Relaxed structures from a DFT study of Al on Hf's site in a stack of amorphous HfO2 between TaN(001) electrodes with 4.8 more O per nm²

They can include metastable forms and reference structures, such as a clean host or a free molecule. Learned potentials proposed many of the starting structures, and made any amorphous part.

A periodic cell (AlHf56N65O126Ta65), relaxed in r2SCAN:
313
Lattice="11.2093 0 0 0 11.2093 0 -0.2153 0.2225 28.7962" pbc="T T T"
Ta 10.774 0.101 0.007
Ta 3.628 1.101 0.007
Ta 5.526 3.575 0.03
Ta 7.168 6.246 0.013
Ta 1.991 9.74 0.041
N 5.848 1.311 0.061
Ta 7.898 1.89 0.067
Ta 1.089 2.749 0.096
N 3.297 3.224 0.142
Ta 9.715 4.266 0.126
N 5.073 5.719 0.145
N 4.162 10.142 0.097
N 8.377 10.771 0.105
N 0.62 4.879 0.227
N 9.314 6.591 0.249
N 2.347 7.605 0.244
N 6.857 8.325 0.195
N 11.062 9.186 0.185
N 2.893 5.405 1.524
Ta 1.653 0.541 2.027
N 6.24 10.375 2.027
N 3.749 1.251 2.118
Ta 10.288 2.383 2.091
Ta 7.652 3.91 2.054
N 0.255 7.038 2.077
N 4.592 7.969 2.076
N 8.983 8.757 2.112
N 8.153 1.737 2.245
N 7.099 6.053 2.223
N 2.071 9.527 2.25
N 10.606 0.127 2.296
Ta 5.933 1.35 2.315
N 1.203 2.764 2.342
Ta 3.236 3.451 2.292
N 5.457 3.562 2.283
Ta 6.816 8.286 2.349
Ta 4.114 10.229 2.261
Ta 8.331 10.761 2.27
N 9.844 4.508 2.41
Ta 0.906 4.995 2.351
Ta 4.888 5.733 2.364
Ta 9.255 6.66 2.389
Ta 2.473 7.313 2.359
Ta 11.154 9.185 2.407
N 1.673 0.657 4.231
Ta 3.799 0.91 4.24
N 10.098 2.175 4.29
N 7.568 4.024 4.337
Ta 0.288 7.162 4.349
Ta 4.629 7.823 4.311
Ta 6.341 10.624 4.341
Ta 7.912 1.819 4.394
Ta 7.256 6.303 4.39
Ta 8.815 8.697 4.404
Ta 1.856 9.704 4.446
Ta 10.778 0.144 4.528
N 3.207 3.089 4.494
Ta 5.316 3.722 4.513
Ta 2.906 5.34 4.504
N 4.131 9.991 4.531
N 8.57 10.906 4.459
N 5.778 1.575 4.59
Ta 1.036 2.733 4.55
Ta 9.796 4.347 4.629
N 0.706 4.972 4.556
N 9.44 6.532 4.6
N 2.45 7.568 4.569
N 5.106 5.822 4.715
N 6.667 8.462 4.668
N 10.915 9.204 4.704
Ta 1.485 0.675 6.538
N 3.589 1 6.47
N 6.29 10.647 6.542
N 7.956 1.806 6.582
Ta 10.137 2.445 6.574
Ta 7.805 4.016 6.614
N 4.534 7.982 6.629
N 10.511 0.215 6.731
Ta 3.447 3.167 6.7
N 5.631 3.747 6.679
Ta 0.626 4.781 6.697
N 7.22 6.243 6.66
N 0.328 7.036 6.714
N 8.847 8.803 6.663
N 2.03 9.724 6.67
Ta 8.422 10.81 6.659
Ta 5.681 1.556 6.799
N 1.182 2.775 6.81
N 2.839 5.379 6.757
Ta 9.331 6.82 6.766
Ta 2.462 7.599 6.762
Ta 4.216 10.156 6.83
N 9.807 4.617 6.921
Ta 6.633 8.425 6.905
Ta 5.058 5.829 7.006
Ta 11.058 9.214 6.97
N 1.603 0.661 8.707
Ta 8.094 2.142 8.75
N 10.189 2.407 8.692
Ta 3.817 1.006 8.807
N 3.15 3.139 8.831
N 7.674 4.182 8.811
N 0.718 4.952 8.85
N 9.404 6.586 8.806
Ta 6.325 10.432 8.815
N 8.455 11.033 8.81
Ta 10.63 0.123 8.856
Ta 5.34 3.74 8.928
Ta 7.184 6.228 8.925
N 2.441 7.484 8.853
N 5.989 1.525 8.964
Ta 2.886 5.232 9.042
Ta 0.275 7.319 9.025
Ta 4.692 8 8.953
Ta 1.805 9.698 8.966
N 4.044 10.045 9.002
N 6.974 8.39 9.138
N 4.957 5.862 9.328
N 10.713 9.265 9.262
Ta 9.885 4.545 9.386
Ta 0.96 2.617 9.478
Ta 8.733 9.244 10.033
O 11.1 0.962 10.596
O 7.963 2.276 10.772
O 6.17 10.597 10.799
O 4.05 0.858 10.917
O 5.148 3.445 10.878
O 10.994 3.575 10.882
O 2.644 5.06 10.938
O 7.169 5.987 10.921
O 0.642 7.209 11.031
O 2.112 9.76 10.987
O 1.925 2.329 11.13
O 9.717 5.449 11.13
O 4.655 8.033 11.083
Hf 6.065 1.399 11.337
O 8.97 10.533 11.396
Hf 5.293 6.134 11.618
O 8.548 8.175 11.639
Hf 4.199 10.045 11.649
Hf 0.664 5.307 12.016
Hf 3.47 3.136 12.33
Hf 0.802 0.952 12.365
Hf 8.835 2.705 12.552
Hf 8.612 6.338 12.577
Hf 1.258 8.604 12.564
O 0.123 10.31 12.777
O 7.568 1.193 12.927
O 7.815 4.395 13.008
O 4.357 4.975 13.014
O 5.218 2.311 13.055
O 6.504 6.852 13.096
O 5.299 10.907 13.091
Hf 9.299 9.657 13.166
O 2.565 1.337 13.303
O 10.571 1.939 13.309
O 1.857 4.137 13.252
O 10.369 7.956 13.273
O 3.095 9.239 13.305
O 1.621 6.684 13.38
O 10.518 5.418 13.551
Hf 6.058 1 14.333
O 7.723 9.148 14.359
Hf 3.036 5.297 14.583
O 4.239 7.039 14.637
O 8.611 2.75 14.684
O 8.454 6.329 14.808
Hf 11.091 6.873 14.942
Hf 6.27 7.712 14.883
O 1.072 8.75 14.885
O 3.459 3.234 15.009
Hf 7.45 4.404 15.046
O 9.687 10.815 15.058
O 0.71 0.603 15.248
Hf 2.613 1.22 15.309
Hf 10.137 1.712 15.438
Hf 3.129 8.531 15.402
O 4.498 0.698 15.604
O 5.073 9.249 15.686
O 7.03 0.132 15.917
O 6.215 2.992 15.895
O 1.717 6.429 15.866
O 6.272 5.925 16.027
O 9.939 8.322 15.979
Hf 0.282 10.013 16.3
O -0.079 3.089 16.404
Hf 8.369 9.861 16.383
O 2.544 10.367 16.479
O 3.716 5.145 16.715
O 7.286 8.124 16.739
O 8.465 4.4 16.844
O 10.598 5.885 16.834
Hf 4.352 3.241 16.918
Hf 8.621 6.575 16.896
O 2.608 2.138 17.106
Hf 5.414 10.712 17.099
O 9.023 1.555 17.3
O 3.564 7.69 17.291
O 5.354 1.54 17.822
Hf 5.224 6.347 17.847
O 0.985 8.756 17.832
O 9.908 10.278 17.751
Hf 7.265 2.579 17.947
Hf 10.388 4.135 17.9
Hf 2.048 6.422 17.924
O 0.717 0.457 17.996
O 7.129 10.148 18.149
O 5.726 4.207 18.322
O 9.33 7.621 18.483
Al 10.144 0.709 18.56
O 1.267 4.465 18.6
O 7.303 6.228 18.597
Hf 2.274 10.277 18.709
O 4.407 10.547 18.843
Hf 1.674 2.301 18.853
O 10.857 2.411 19.034
O 3.633 3.054 19.158
O 8.51 3.532 19.218
O 3.677 5.893 19.154
O 5.523 7.956 19.17
Hf 7.536 8.378 19.267
Hf 10.794 8.59 19.507
O 0.837 6.875 19.552
O 6.813 1.547 19.697
Hf 4.704 1.284 19.826
O 2.633 0.828 19.856
O 10.258 4.882 20.116
O 2.84 8.95 20.137
O 0.705 10.159 20.086
O 9.314 0.933 20.167
O 9.056 9.448 20.236
Hf 8.101 5.265 20.314
Hf 4.451 4.439 20.354
Hf 4.761 8.994 20.825
Hf 9.984 2.752 20.913
Hf 1.041 5.349 20.919
O 8.113 7.117 20.929
Hf 7.588 0.169 21.08
O 6.836 9.351 21.099
O 0.901 3.104 21.225
O 6.299 4.759 21.158
O 5.298 11.249 21.324
O 4.806 2.654 21.464
O 3 4.907 21.618
O 10.908 8.403 21.715
O 4.727 7.288 21.803
Hf 1.647 9.483 21.837
O 8.596 4.068 22.029
O 1.894 7.139 22.081
Hf 8.699 8.573 22.248
O 3.565 9.873 22.386
O 7.261 1.604 22.484
O 8.83 10.619 22.536
O 10.339 1.826 22.635
O 0.067 5.315 22.639
O 0.872 11.212 22.632
Hf 6.352 3.35 22.745
Hf 3.662 6.312 23.102
Hf 1.045 2.275 23.227
O 9.404 6.882 23.172
Hf 4.467 0.249 23.262
Hf 0.324 7.307 23.465
Hf 9.46 4.856 23.734
Hf 10.353 11.064 23.728
O 4.78 4.644 23.824
O 2.842 1.342 23.876
O 7.463 8.392 24.015
O 1.513 8.951 23.991
O 6.23 10.81 24.013
O 10.109 9.028 24.221
O 5.318 2.073 24.268
O 2.102 3.734 24.297
O 7.554 3.394 24.502
O 4.564 7.888 24.505
O 10.749 3.513 24.597
O 2.142 6.538 24.591
O 9.059 0.99 24.817
O 8.114 5.755 24.92
O 0.491 1.1 24.977
Hf 7.122 1.275 25.038
O 10.712 6.189 25.048
O 3.775 10.375 24.985
Hf 6.072 9.211 25.235
Hf 3.932 3.388 25.294
Hf 8.967 7.61 25.265
Hf 2.861 8.384 25.449
Hf 0.99 4.847 25.644
Hf 2.277 0.351 25.714
Hf 10.084 2.231 26.266
Hf 7.416 4.454 26.339
O 2.891 4.687 26.541
O 7.884 8.947 26.511
O 6.37 11.163 26.519
O 3.405 1.668 26.643
O 5.416 3.776 26.735
O 7.848 2.23 26.778
O 9.427 4.304 26.825
O 1.936 9.813 26.774
O 0.66 3.181 26.882
O 6.913 6.386 26.941
O 10.304 0.313 26.951
O 10.069 7.966 27.031
O 1.059 6.487 27.062
O 3.543 7.218 27.051
O 5.138 9.081 27.071
Ta 2.651 5.806 28.231
Ta 8.715 8.911 28.32
Ta 6.042 10.567 28.331
N 1.365 0.891 28.505
N 7.376 4.293 28.614
Ta -0.003 7.269 28.553
N 9.87 2.369 28.661
Ta 4.387 8.099 28.655

A periodic cell (AlHf56N65O126Ta65), relaxed in r2SCAN:
313
Lattice="11.2093 0 0 0 11.2093 0 -0.2153 0.2225 28.7962" pbc="T T T"
Ta 10.748 0.127 0.023
Ta 3.609 1.122 0.043
Ta 7.117 6.248 0.029
N 5.808 1.32 0.066
Ta 7.866 1.898 0.077
Ta 1.032 2.763 0.112
Ta 5.5 3.586 0.068
Ta 9.697 4.26 0.127
Ta 1.949 9.748 0.076
N 4.128 10.156 0.128
N 8.327 10.782 0.102
N 3.254 3.228 0.176
N 0.577 4.876 0.222
N 5.025 5.72 0.162
N 9.256 6.586 0.242
N 2.315 7.615 0.249
N 6.815 8.341 0.201
N 11.005 9.211 0.173
N 2.836 5.414 1.549
N 0.19 7.043 2.016
N 6.189 10.386 2.048
Ta 1.603 0.515 2.086
N 3.697 1.262 2.145
Ta 10.258 2.362 2.089
Ta 7.591 3.915 2.061
N 4.547 7.978 2.103
N 8.952 8.756 2.109
N 10.572 0.108 2.338
Ta 5.89 1.343 2.332
N 8.105 1.752 2.273
Ta 3.174 3.459 2.308
N 5.4 3.568 2.312
N 7.042 6.073 2.254
N 2.029 9.516 2.289
Ta 4.06 10.24 2.273
Ta 8.294 10.776 2.265
N 1.153 2.757 2.392
N 9.781 4.479 2.432
Ta 0.831 5.002 2.357
Ta 4.829 5.74 2.388
Ta 9.199 6.639 2.38
Ta 2.407 7.336 2.358
Ta 6.784 8.309 2.354
Ta 11.121 9.172 2.361
N 1.6 0.622 4.31
Ta 3.74 0.902 4.275
N 10.1 2.215 4.312
N 7.512 3.997 4.335
Ta 0.347 7.065 4.287
Ta 4.542 7.786 4.342
Ta 7.913 1.799 4.448
Ta 7.267 6.253 4.438
Ta 8.75 8.626 4.402
Ta 6.332 10.626 4.365
N 8.557 10.854 4.407
N 3.173 3.086 4.529
Ta 5.26 3.711 4.52
Ta 2.866 5.347 4.529
N 10.889 9.117 4.544
Ta 1.843 9.693 4.491
N 4.125 9.991 4.539
Ta 10.69 0.123 4.621
N 5.745 1.57 4.6
Ta 1.029 2.692 4.64
N 0.656 4.902 4.583
N 9.479 6.541 4.558
N 2.426 7.574 4.633
N 6.587 8.425 4.631
Ta 9.711 4.393 4.684
N 5.084 5.8 4.7
N 3.548 0.968 6.51
N 6.308 10.613 6.547
Ta 1.405 0.703 6.619
N 7.922 1.809 6.628
Ta 10.122 2.438 6.632
Ta 7.764 4.021 6.595
N 0.262 7.064 6.639
N 4.463 7.946 6.603
N 8.823 8.763 6.642
Ta 8.472 10.822 6.602
Ta 3.398 3.131 6.745
N 5.588 3.7 6.689
Ta 0.636 4.774 6.723
N 7.169 6.207 6.667
Ta 9.331 6.758 6.722
Ta 11.032 9.313 6.699
N 2.01 9.779 6.655
Ta 5.657 1.507 6.818
N 2.794 5.357 6.753
Ta 4.204 10.127 6.833
N 10.494 0.265 6.946
N 1.14 2.78 6.933
Ta 2.332 7.617 6.875
Ta 6.577 8.394 6.861
N 9.79 4.62 7.05
Ta 4.995 5.803 6.996
N 8.41 10.863 8.711
N 1.572 0.548 8.769
Ta 3.802 0.978 8.841
Ta 8.079 2.13 8.782
N 10.175 2.374 8.76
N 7.643 4.126 8.794
N 0.686 5.106 8.839
Ta 6.328 10.354 8.802
N 3.095 3.073 8.88
Ta 5.255 3.639 8.941
Ta 7.214 6.179 8.909
N 9.327 6.813 8.861
Ta 4.608 7.857 8.945
N 10.933 9.257 8.935
Ta 2.013 9.56 8.909
N 5.987 1.457 8.988
Ta 2.867 5.246 9.029
Ta 0.409 7.273 8.979
N 2.551 7.385 9.043
N 4.138 9.992 9.043
N 6.902 8.31 9.057
Ta 10.424 11.223 9.175
N 5.024 5.748 9.299
Ta 9.925 4.518 9.368
Ta 0.989 2.455 9.513
Ta 8.832 8.749 9.67
O -0.078 1.01 10.704
O 7.963 2.249 10.784
O 11.072 3.589 10.834
O 6.236 10.498 10.798
O 4.072 0.792 10.927
O 5.116 3.44 10.892
O 2.664 5.034 10.945
O 7.206 5.899 10.897
O 9.488 10.319 10.858
O 0.668 7.215 11.017
O 2.254 9.63 10.958
O 9.766 5.465 11.087
O 4.704 7.915 11.066
O 1.951 2.27 11.211
Hf 6.071 1.292 11.33
O 8.547 8.129 11.441
Hf 5.302 6 11.562
Hf 4.279 9.966 11.649
Hf 0.699 5.301 11.971
Hf 3.504 3.102 12.382
Hf 0.82 1.026 12.541
Hf 1.355 8.595 12.524
Hf 8.799 2.565 12.618
Hf 8.644 6.305 12.558
O 0.241 10.319 12.655
O 7.626 0.927 12.796
Hf 9.38 9.68 12.783
O 5.364 2.368 13.043
O 4.365 4.936 13.023
O 7.965 4.346 13.06
O 6.517 6.704 13.066
O 5.322 10.989 13.059
O 10.389 8.013 13.214
O 1.859 4.116 13.257
O 3.215 9.178 13.298
O 2.639 1.314 13.384
O 10.541 2.007 13.408
O 1.663 6.668 13.362
O 10.533 5.488 13.51
O 7.789 8.944 14.1
Hf 6.172 1.066 14.319
O 9.517 10.838 14.451
Hf 3.05 5.263 14.57
O 4.317 6.967 14.632
O 8.328 2.467 14.7
O 8.408 6.338 14.815
Hf 6.322 7.586 14.838
O 1.163 8.768 14.831
Hf -0.04 6.894 14.886
O 3.506 3.234 14.997
Hf 7.458 4.363 15.072
O 0.684 0.531 15.18
Hf 2.645 1.086 15.369
Hf 3.211 8.468 15.372
O 4.608 0.689 15.605
Hf 9.919 1.444 15.584
O 5.19 9.17 15.702
O 1.787 6.483 15.838
Hf 8.49 9.723 15.843
O 7.116 11.225 15.789
O 6.158 3.084 15.958
O 10.082 8.375 15.972
O 6.318 5.939 16.105
O 10.955 2.918 16.336
Hf 0.468 9.991 16.34
O 2.675 10.297 16.383
O 3.71 5.167 16.733
O 10.617 5.817 16.671
O 8.459 4.388 16.835
O 7.435 8.205 16.786
Hf 4.309 3.267 16.922
Hf 8.671 6.523 16.913
O 9.893 10.884 16.944
Hf 5.555 10.721 17.041
O 2.603 2.149 17.052
O 3.604 7.708 17.32
O 8.67 1.656 17.42
O 5.396 1.572 17.842
Hf 10.478 4.053 17.829
O 1.056 0.273 17.942
Hf 2.114 6.312 17.899
Hf 5.258 6.422 17.9
O 1.02 8.709 17.868
Hf 7.171 2.787 18.071
O 7.35 10.452 18.195
O 5.657 4.306 18.389
O 1.28 4.396 18.375
O 9.505 7.409 18.508
Al 9.003 11.35 18.52
O 7.337 6.274 18.626
Hf 2.424 10.148 18.73
Hf 1.638 2.067 18.812
O 4.517 10.572 18.794
O 10.903 2.423 19.049
O 5.677 8.096 19.134
Hf 7.717 8.477 19.116
O 3.594 3.003 19.18
O 3.732 5.924 19.186
O 8.554 3.689 19.272
O 9.406 9.751 19.358
O 0.996 6.754 19.581
Hf 10.946 8.427 19.6
Hf 4.689 1.28 19.804
O 2.679 0.724 19.93
O 6.714 1.79 19.865
O 9.07 1.01 20.141
O 0.89 9.98 20.125
O 10.338 4.901 20.237
O 3.051 8.886 20.209
Hf 4.479 4.413 20.339
Hf 8.213 5.375 20.378
Hf 10 2.758 20.831
O 8.368 7.337 20.8
Hf 4.92 9.026 20.853
Hf 1.071 5.301 21.024
O 7.095 9.465 20.985
O 6.323 4.832 21.169
Hf 7.477 0.365 21.261
O 0.946 3.144 21.287
O 5.334 11.25 21.336
O 4.78 2.681 21.551
O 3.072 4.998 21.638
O 10.854 8.411 21.721
O 4.875 7.362 21.883
Hf 1.77 9.459 21.891
O 8.603 4.108 22.055
O 1.923 7.247 22.149
Hf 8.609 8.593 22.391
O 3.651 9.891 22.441
O 8.916 10.613 22.404
O 10.349 1.799 22.572
O 0.911 11.201 22.631
O 7.21 1.669 22.705
O 0.116 5.371 22.737
Hf 6.274 3.473 22.806
Hf 3.707 6.39 23.125
Hf 1.038 2.292 23.237
O 9.344 6.861 23.172
Hf 4.465 0.31 23.291
Hf 0.286 7.357 23.498
Hf 10.388 11.075 23.686
Hf 9.432 4.857 23.773
O 2.823 1.359 23.896
O 4.8 4.693 23.863
O 7.392 8.388 24.026
O 6.242 10.828 23.996
O 1.467 9.004 24.066
O 10.025 9.023 24.204
O 5.279 2.114 24.349
O 2.097 3.752 24.316
O 7.549 3.439 24.53
O 4.533 7.915 24.541
O 10.74 3.508 24.588
O 2.135 6.567 24.614
O 9.061 0.974 24.795
O 8.074 5.772 24.943
O 0.474 1.097 24.97
Hf 7.124 1.315 25.022
O 3.801 10.416 25.014
O 10.673 6.228 25.076
Hf 8.918 7.6 25.319
Hf 6.019 9.27 25.282
Hf 3.901 3.397 25.352
Hf 2.834 8.386 25.504
Hf 0.97 4.868 25.648
Hf 2.262 0.358 25.721
Hf 10.067 2.227 26.266
Hf 7.384 4.47 26.372
O 7.835 8.964 26.515
O 6.325 11.174 26.511
O 2.848 4.699 26.573
O 3.358 1.69 26.672
O 7.829 2.234 26.777
O 5.385 3.803 26.764
O 9.407 4.318 26.823
O 1.923 9.843 26.8
O 0.632 3.187 26.886
O 10.31 0.327 26.96
O 6.88 6.408 26.951
O 10.017 7.977 27.046
O 1.029 6.5 27.074
O 3.52 7.215 27.076
O 5.078 9.101 27.089
Ta 2.61 5.818 28.26
Ta 8.672 8.918 28.34
Ta 6 10.591 28.335
N 1.349 0.913 28.573
N 9.826 2.38 28.648
N 7.357 4.309 28.622
Ta -0.038 7.274 28.577
Ta 4.359 8.101 28.686

A periodic cell (AlHf56N65O126Ta65), relaxed in r2SCAN:
313
Lattice="11.2093 0 0 0 11.2093 0 -0.2153 0.2225 28.7962" pbc="T T T"
Ta 10.694 0.102 0.011
Ta 3.586 1.096 0.025
Ta 5.455 3.539 0.032
N 5.765 1.287 0.05
Ta 7.821 1.872 0.073
Ta 0.988 2.738 0.107
Ta 9.632 4.238 0.13
Ta 1.89 9.718 0.062
N 4.088 10.114 0.116
N 8.282 10.75 0.101
N 3.211 3.197 0.168
N 0.517 4.849 0.225
N 4.979 5.687 0.153
N 9.201 6.559 0.241
N 2.273 7.582 0.238
N 6.776 8.302 0.191
N 10.948 9.184 0.16
N 2.796 5.38 1.538
N 0.141 7.025 2.012
N 6.15 10.341 2.037
Ta 1.552 0.475 2.076
N 3.641 1.22 2.132
Ta 10.22 2.323 2.081
Ta 7.555 3.893 2.056
N 4.505 7.939 2.094
N 8.905 8.732 2.124
N 6.998 6.04 2.248
N 10.518 0.08 2.329
Ta 5.838 1.299 2.317
N 8.047 1.749 2.315
Ta 3.137 3.428 2.3
N 5.364 3.532 2.311
Ta 0.782 4.97 2.349
Ta 2.368 7.301 2.34
Ta 6.742 8.267 2.349
Ta 11.087 9.164 2.34
N 2.004 9.483 2.273
Ta 4.036 10.199 2.256
Ta 8.24 10.773 2.256
N 1.115 2.72 2.38
N 9.742 4.433 2.446
Ta 4.793 5.701 2.389
Ta 9.15 6.598 2.374
N 1.57 0.578 4.291
Ta 3.723 0.869 4.261
N 10.091 2.193 4.307
Ta 0.337 7.005 4.271
Ta 4.511 7.74 4.338
N 7.481 3.967 4.358
Ta 8.702 8.568 4.402
Ta 6.297 10.584 4.353
N 8.514 10.807 4.404
Ta 7.943 1.784 4.529
N 3.137 3.049 4.522
Ta 5.235 3.648 4.543
Ta 2.836 5.308 4.521
Ta 7.228 6.206 4.453
N 9.453 6.502 4.542
N 10.856 9.057 4.499
Ta 1.81 9.656 4.467
N 4.09 9.95 4.522
Ta 10.642 0.076 4.596
N 5.76 1.527 4.589
Ta 1.002 2.643 4.625
N 0.627 4.847 4.581
N 2.401 7.535 4.619
N 6.545 8.383 4.62
Ta 9.674 4.362 4.692
N 5.047 5.745 4.723
N 3.507 0.924 6.471
N 6.287 10.558 6.533
Ta 1.358 0.649 6.589
Ta 10.079 2.386 6.635
Ta 7.729 3.975 6.625
N 0.229 7.031 6.618
N 4.438 7.902 6.6
N 8.798 8.704 6.627
Ta 10.987 9.286 6.636
N 1.976 9.723 6.619
Ta 8.463 10.781 6.605
N 7.886 1.775 6.72
Ta 3.373 3.072 6.737
Ta 0.581 4.734 6.714
N 2.765 5.299 6.746
N 7.128 6.144 6.693
Ta 9.298 6.679 6.707
Ta 5.623 1.448 6.806
N 5.555 3.648 6.765
Ta 4.173 10.094 6.805
N 10.468 0.224 6.943
N 1.098 2.735 6.924
Ta 2.309 7.557 6.863
Ta 6.56 8.331 6.857
Ta 4.957 5.748 7.03
N 9.747 4.554 7.087
N 1.521 0.494 8.734
N 8.401 10.791 8.721
Ta 3.745 0.918 8.785
N 10.13 2.305 8.776
N 0.665 5.113 8.789
Ta 1.965 9.508 8.844
Ta 6.313 10.293 8.775
Ta 8.053 2.042 8.857
N 3.066 3.032 8.867
N 7.634 4.046 8.855
Ta 7.245 6.149 8.93
N 9.323 6.768 8.877
Ta 4.586 7.773 8.914
N 10.912 9.228 8.854
N 5.938 1.409 8.969
Ta 5.199 3.58 8.978
Ta 2.862 5.233 8.969
Ta 0.366 7.228 8.973
N 2.517 7.346 9.047
N 4.109 9.911 9.011
N 6.899 8.26 9.062
Ta 10.446 11.216 9.213
Ta 9.93 4.487 9.397
N 5.04 5.677 9.396
Ta 0.94 2.431 9.463
Ta 8.847 8.726 9.672
O -0.043 0.992 10.731
O 6.236 10.473 10.742
O 3.973 0.692 10.825
O 11.102 3.618 10.78
O 9.591 10.261 10.829
O 7.925 1.982 10.88
O 2.529 4.939 10.948
O 7.293 5.889 10.928
O 2.132 9.633 10.901
O 5.084 3.186 11.005
O 0.605 7.253 10.997
O 4.659 7.949 11.027
O 9.833 5.485 11.141
O 1.903 2.312 11.166
Hf 5.922 1.232 11.32
O 8.578 8.196 11.499
Hf 4.16 9.921 11.499
Hf 5.443 6.2 11.63
Hf 0.661 5.39 12.007
Hf 3.314 3.383 12.176
Hf 1.276 8.682 12.513
Hf 0.893 1.106 12.599
Hf 8.7 6.315 12.605
Hf 8.589 2.445 12.79
Hf 9.355 9.783 12.798
O 0.16 10.435 12.776
O 4.43 5.046 12.911
O 5.276 10.963 12.852
O 6.648 7.009 13.023
O 8.492 0.395 13.148
O 2.851 1.583 13.213
O 6.58 1.958 13.17
O 7.971 4.409 13.156
O 3.153 9.299 13.231
O 1.643 6.808 13.299
O 10.41 8.095 13.282
O 10.618 2.175 13.355
O 1.91 4.26 13.398
O 10.574 5.554 13.61
Hf 6.641 0.15 14.198
O 7.708 9.454 14.278
Hf 3.243 5.339 14.632
O 4.395 7.098 14.585
O 8.436 6.508 14.8
O 1.048 0.755 14.938
O 8.685 2.656 14.905
Hf 0.058 7.011 14.895
Hf 6.446 7.714 14.882
O 1.211 8.894 14.854
O 3.954 3.35 14.973
Hf 3.074 1.267 15.159
Hf 7.632 4.444 15.213
Hf 3.252 8.576 15.35
O 4.926 0.652 15.373
O 9.982 10.967 15.409
Hf 10.423 1.792 15.485
O 5.263 9.305 15.586
O 1.914 6.611 15.752
O 6.291 5.943 16.022
O 10.069 8.408 16.005
O 7.228 0.266 16.183
Hf 0.452 10.135 16.267
O 6.569 3.202 16.444
O 2.856 10.467 16.451
Hf 8.582 9.968 16.596
O 0.205 3.06 16.665
O 8.894 4.685 16.721
O 3.706 5.215 16.73
O 7.448 8.242 16.701
O 2.848 2.216 16.883
Hf 8.877 6.756 16.887
Hf 4.583 3.4 17.005
O 10.942 6.067 16.961
Hf 5.431 10.734 17.101
O 3.619 7.815 17.251
O 9.311 1.433 17.363
O 0.821 0.494 17.744
O 5.33 1.511 17.825
O 1.117 8.806 17.797
Hf 7.486 2.084 17.927
Hf 5.193 6.463 17.852
Hf 1.973 6.595 17.9
Hf 10.479 4.245 18.009
O 10.078 10.214 17.982
O 7.183 10.204 18.253
Hf 1.74 2.439 18.493
O 5.578 4.566 18.535
O 7.418 6.329 18.496
O 9.397 7.745 18.524
Al 10.377 0.673 18.691
O 1.302 4.552 18.694
Hf 2.363 10.334 18.685
O 4.465 10.532 18.889
O 8.474 3.509 19.011
O 11 2.385 19.149
O 3.637 3.143 19.068
O 3.544 6.082 19.166
O 5.546 7.985 19.202
Hf 7.555 8.372 19.314
Hf 10.812 8.73 19.536
O 2.617 0.957 19.635
O 0.783 6.985 19.582
O 6.772 1.505 19.745
Hf 4.67 1.341 19.84
O 10.198 4.892 20.046
O 0.704 10.358 20.032
O 9.287 0.952 20.161
Hf 7.983 5.22 20.18
O 2.798 9.034 20.159
Hf 4.393 4.567 20.299
O 9.023 9.467 20.316
Hf 4.736 9.043 20.844
Hf 9.991 2.757 20.947
Hf 1.025 5.438 20.927
O 8.096 7.064 20.916
Hf 7.57 0.163 21.122
O 6.248 4.803 21.184
O 6.801 9.355 21.157
O 4.744 2.73 21.413
O 0.775 3.25 21.433
O 5.219 11.282 21.351
O 2.937 4.986 21.623
O 4.687 7.315 21.798
O 10.905 8.543 21.758
Hf 1.615 9.558 21.859
O 8.58 4.077 21.967
O 1.869 7.235 22.114
Hf 8.633 8.573 22.262
O 3.535 9.875 22.423
O 7.194 1.618 22.501
O 0.001 5.46 22.613
O 8.778 10.618 22.593
O 10.272 1.785 22.651
Hf 6.27 3.377 22.733
O 0.871 11.278 22.659
Hf 3.612 6.357 23.107
O 9.36 6.936 23.189
Hf 4.406 0.267 23.302
Hf 0.974 2.307 23.265
Hf 0.287 7.383 23.499
Hf 9.427 4.902 23.67
O 4.718 4.655 23.834
Hf 10.325 11.067 23.754
O 2.804 1.405 23.944
O 7.407 8.399 24.028
O 1.475 9.034 24.03
O 6.176 10.817 24.012
O 5.257 2.083 24.261
O 2.041 3.786 24.305
O 10.07 9.04 24.283
O 7.481 3.394 24.488
O 4.516 7.911 24.51
O 10.686 3.544 24.573
O 2.086 6.591 24.611
O 9.012 0.989 24.827
O 8.076 5.747 24.9
O 0.423 1.113 25.015
Hf 7.074 1.289 25.012
O 10.663 6.212 25.049
O 3.724 10.402 25.01
Hf 6.022 9.221 25.241
Hf 3.859 3.386 25.28
Hf 8.913 7.607 25.277
Hf 2.821 8.413 25.474
Hf 2.211 0.362 25.741
Hf 0.922 4.864 25.654
Hf 10.019 2.233 26.269
Hf 7.353 4.444 26.314
O 7.817 8.938 26.53
O 6.305 11.16 26.509
O 2.826 4.68 26.558
O 3.339 1.663 26.689
O 5.347 3.766 26.74
O 7.771 2.228 26.771
O 9.353 4.306 26.836
O 1.873 9.825 26.795
O 0.587 3.184 26.887
O 6.827 6.369 26.925
O 10.247 0.313 26.957
O 1.001 6.462 27.082
O 3.49 7.209 27.061
O 9.987 7.922 27.055
O 5.056 9.082 27.064
Ta 2.598 5.792 28.24
Ta 8.636 8.875 28.336
Ta 5.964 10.562 28.31
N 1.31 0.892 28.562
N 9.777 2.362 28.642
N 7.299 4.278 28.609
Ta -0.071 7.232 28.575
Ta 4.328 8.089 28.661
Ta 6.838 6.426 28.793
